Relaxed structures: Fm-3m Pt(100) on P-4m2 AlInAs2(001) [zincblende (100)]

9 cells of Pt(100) on 4 of AlInAs2(001), with [01-1] along [010]; the film is strained by −0.8% and −0.8% in the plane and +1.4% along its normal. The learned potential PET-MAD placed the film on the substrate, for up to three pairs of terminations. DFT then relaxed up to 6 Å on each side of the interface, with the rest of the substrate held and the rest of the film rigid, and the same atoms of each slab alone.

The interface (Al16As32In16Pt54), relaxed in r2SCAN+rVV10:
118
Lattice="0 8.2796 0 -8.2796 0 0 0 0 46.08" pbc="T T F"
In -0.003 0.006 6.655
In -4.143 4.146 6.655
As -4.138 1.679 6.854
As 0 2.473 6.854
As -8.277 5.818 6.854
As -4.14 6.612 6.854
Al -6.209 2.067 8.282
Al -2.072 2.068 8.284
Al -6.212 6.207 8.284
Al -2.069 6.206 8.282
As -6.192 4.136 9.656
As -2.086 4.137 9.657
As -6.225 8.277 9.657
As -2.053 8.275 9.656
In -4.14 0 11.253
In 0 0 11.253
In -4.14 4.14 11.253
In 0 4.14 11.253
As -4.14 2.07 12.854
As 0 2.07 12.854
As -4.14 6.21 12.854
As 0 6.21 12.854
Al -6.21 2.07 14.202
Al -2.07 2.07 14.202
Al -6.21 6.21 14.202
Al -2.07 6.21 14.202
As -6.21 0 15.55
As -2.07 0 15.55
As -6.21 4.14 15.55
As -2.07 4.14 15.55
In -4.14 0 17.151
In 0 0 17.151
In -4.14 4.14 17.151
In 0 4.14 17.151
As -4.14 2.07 18.753
As 0 2.07 18.753
As -4.14 6.21 18.753
As 0 6.21 18.753
Al -6.21 2.07 20.101
Al -2.07 2.07 20.101
Al -6.21 6.21 20.101
Al -2.07 6.21 20.101
As -6.21 0 21.449
As -2.07 0 21.449
As -6.21 4.14 21.449
As -2.07 4.14 21.449
In -4.14 0 23.05
In 0 0 23.05
In -4.14 4.14 23.05
In 0 4.14 23.05
As -0.007 6.203 24.625
As -4.147 2.04 24.671
As -0.009 2.094 24.675
As -4.144 6.221 24.68
Al -6.211 2.102 26.063
Al -2.088 2.107 26.068
Al -6.277 6.189 26.068
Al -2.017 6.186 26.076
As -6.627 0.049 27.401
As -1.691 0.05 27.402
As -5.534 4.121 27.443
As -2.825 4.12 27.448
In -0.035 4.245 27.556
In -4.162 7.136 27.897
Pt -0.022 0.095 29.172
Pt -5.581 2.868 29.577
Pt -2.749 2.866 29.572
Pt -5.603 5.625 29.636
Pt -2.728 5.621 29.629
Pt -5.613 0.201 29.66
Pt -2.712 0.201 29.658
Pt -0.025 2.778 29.731
Pt -0.026 5.701 29.754
Pt -4.166 1.527 31.595
Pt -4.166 7.02 31.617
Pt -6.933 1.498 31.69
Pt -1.399 1.498 31.69
Pt -6.915 4.26 31.68
Pt -4.166 4.262 31.653
Pt -1.418 4.26 31.678
Pt -6.936 7.063 31.661
Pt -1.397 7.062 31.66
Pt -5.526 0.126 33.64
Pt -2.803 0.126 33.638
Pt -2.789 5.652 33.649
Pt -0.024 5.657 33.649
Pt -0.024 0.129 33.671
Pt -5.534 2.881 33.657
Pt -2.794 2.882 33.656
Pt -0.024 2.897 33.675
Pt -5.54 5.652 33.65
Pt -6.921 1.509 35.627
Pt -4.161 1.509 35.627
Pt -1.401 1.509 35.627
Pt -6.921 4.269 35.627
Pt -4.161 4.269 35.627
Pt -1.401 4.269 35.627
Pt -6.921 7.029 35.627
Pt -4.161 7.029 35.627
Pt -1.401 7.029 35.627
Pt -5.541 0.129 37.613
Pt -2.781 0.129 37.613
Pt -0.021 0.129 37.613
Pt -5.541 2.889 37.613
Pt -2.781 2.889 37.613
Pt -0.021 2.889 37.613
Pt -5.541 5.649 37.613
Pt -2.781 5.649 37.613
Pt -0.021 5.649 37.613
Pt -6.92 1.511 39.55
Pt -4.16 1.511 39.55
Pt -1.401 1.511 39.55
Pt -6.92 4.271 39.55
Pt -4.16 4.271 39.55
Pt -1.401 4.271 39.55
Pt -6.92 7.031 39.55
Pt -4.16 7.031 39.55
Pt -1.401 7.031 39.55

The strained slab of Fm-3m Pt(100) alone (Pt54), relaxed in r2SCAN+rVV10:
54
Lattice="0 8.2796 0 -8.2796 0 0 0 0 23.04" pbc="T T F"
Pt -5.549 0.078 6.604
Pt -2.789 0.078 6.604
Pt -0.029 0.078 6.604
Pt -5.548 2.838 6.604
Pt -2.789 2.838 6.604
Pt -0.029 2.838 6.604
Pt -5.549 5.598 6.604
Pt -2.789 5.598 6.604
Pt -0.029 5.598 6.604
Pt -6.928 1.458 8.557
Pt -4.168 1.458 8.557
Pt -1.408 1.458 8.557
Pt -6.928 4.218 8.557
Pt -4.168 4.218 8.557
Pt -1.408 4.218 8.557
Pt -6.928 6.978 8.557
Pt -4.168 6.978 8.557
Pt -1.408 6.978 8.557
Pt -5.548 0.077 10.533
Pt -2.788 0.077 10.533
Pt -0.029 0.077 10.533
Pt -5.548 2.837 10.533
Pt -2.788 2.837 10.533
Pt -0.029 2.837 10.533
Pt -5.548 5.597 10.533
Pt -2.788 5.597 10.533
Pt -0.029 5.597 10.533
Pt -6.928 1.456 12.509
Pt -4.168 1.456 12.509
Pt -1.408 1.456 12.509
Pt -6.928 4.216 12.509
Pt -4.168 4.216 12.509
Pt -1.408 4.216 12.509
Pt -6.928 6.976 12.509
Pt -4.168 6.976 12.509
Pt -1.408 6.976 12.509
Pt -5.548 0.076 14.495
Pt -2.788 0.076 14.495
Pt -0.028 0.076 14.495
Pt -5.548 2.836 14.495
Pt -2.788 2.836 14.495
Pt -0.028 2.836 14.495
Pt -5.548 5.595 14.495
Pt -2.788 5.595 14.495
Pt -0.028 5.595 14.495
Pt -6.927 1.458 16.432
Pt -4.167 1.458 16.432
Pt -1.407 1.458 16.432
Pt -6.927 4.218 16.432
Pt -4.167 4.218 16.432
Pt -1.407 4.218 16.432
Pt -6.927 6.978 16.432
Pt -4.167 6.978 16.432
Pt -1.407 6.978 16.432
